Relaxed structures: GaAs0.75Sb0.25/In0.4375Ga0.5625As on In0.375Al0.625As(001)

Each layer is strained to the substrate's lattice, and an alloy is one quasirandom cell.

A superlattice of the two layers (As42Ga38In10Sb6), relaxed in r2SCAN:
96
Lattice="8.235 0 0 0 8.235 0 0 0 34.7163" pbc="T T T"
Ga 0.059 4.107 0.605
Ga 8.218 0.012 0.696
Ga 4.053 4.133 0.706
Ga 4.136 8.221 0.786
As 2.028 0.018 2.09
As 2.022 4.097 2.079
As 6.21 0.005 2.173
Sb 6.209 4.129 2.171
Ga 1.973 6.177 3.427
Ga 2.044 2.054 3.515
Ga 6.292 6.278 3.63
Ga 6.189 1.978 3.66
As 0.055 2.044 4.989
As 4.062 2.039 4.976
As 0.083 6.194 4.997
Sb 4.066 6.19 4.985
Ga 0.116 0.007 6.393
Ga 4.015 4.02 6.439
Ga 0.1 4.113 6.373
Ga 3.999 0.093 6.468
As 2.037 0.02 7.905
Sb 6.192 0.016 7.896
As 2.041 4.1 7.895
Sb 6.191 4.1 7.892
Ga 2.037 2.048 9.303
Ga 2.054 6.189 9.281
Ga 6.196 2.06 9.487
Ga 6.179 6.174 9.46
As 4.063 2.048 10.744
As 4.064 6.189 10.747
As 0.057 2.05 10.774
As 0.052 6.188 10.775
Ga 0.114 4.103 12.127
Ga 4 4.116 12.097
Ga 0.037 0.02 12.184
Ga 4.084 0.004 12.159
As 6.169 0.033 13.528
As 2.071 0.014 13.594
As 2.07 4.1 13.604
Sb 6.161 4.098 13.551
Ga 2.02 6.183 14.944
Ga 2.096 2.045 15.031
Ga 6.233 6.285 14.952
Ga 6.134 1.965 15.073
As 0.006 2.032 16.349
As 0.001 6.201 16.319
As 4.107 2.021 16.537
Sb 4.136 6.203 16.496
In 8.203 4.125 17.9
Ga 4.139 4.04 17.966
In 8.234 8.225 17.956
Ga 4.112 0.065 18.053
As 2.142 4.177 19.372
As 6.103 0.023 19.504
As 6.082 4.091 19.458
As 2.126 8.17 19.469
Ga 2.111 6.141 20.841
Ga 6.126 6.156 20.837
In 2.08 2.09 20.938
Ga 6.139 2.077 20.895
As 8.231 6.085 22.163
As 8.111 2.155 22.335
As 4.123 6.167 22.29
As 4.229 2.058 22.424
Ga 4.149 4.153 23.727
Ga 8.187 4.171 23.72
Ga 4.159 8.191 23.729
In 8.2 8.188 23.741
As 2.064 4.124 25.042
As 2.175 8.233 25.137
As 6.154 4.228 25.162
As 6.064 8.129 25.256
In 2.134 2.089 26.691
In 6.118 2.088 26.693
In 2.123 6.15 26.691
Ga 6.117 6.151 26.687
As 8.128 6.166 28.054
As 0.008 2.066 28.177
As 4.233 6.147 28.271
As 4.129 2.081 28.399
Ga 4.161 4.158 29.749
In 8.199 4.159 29.707
Ga 4.17 8.19 29.694
In 8.185 8.192 29.678
As 2.151 4.239 31.147
As 2.155 8.107 31.077
As 6.082 8.229 31.247
As 6.091 4.123 31.271
In 2.105 2.026 32.542
Ga 6.124 2.054 32.634
Ga 2.099 6.206 32.608
Ga 6.138 6.181 32.647
As 8.165 2.033 33.994
As 0.015 6.2 33.977
As 4.182 2.039 34.124
As 4.104 6.197 34.062
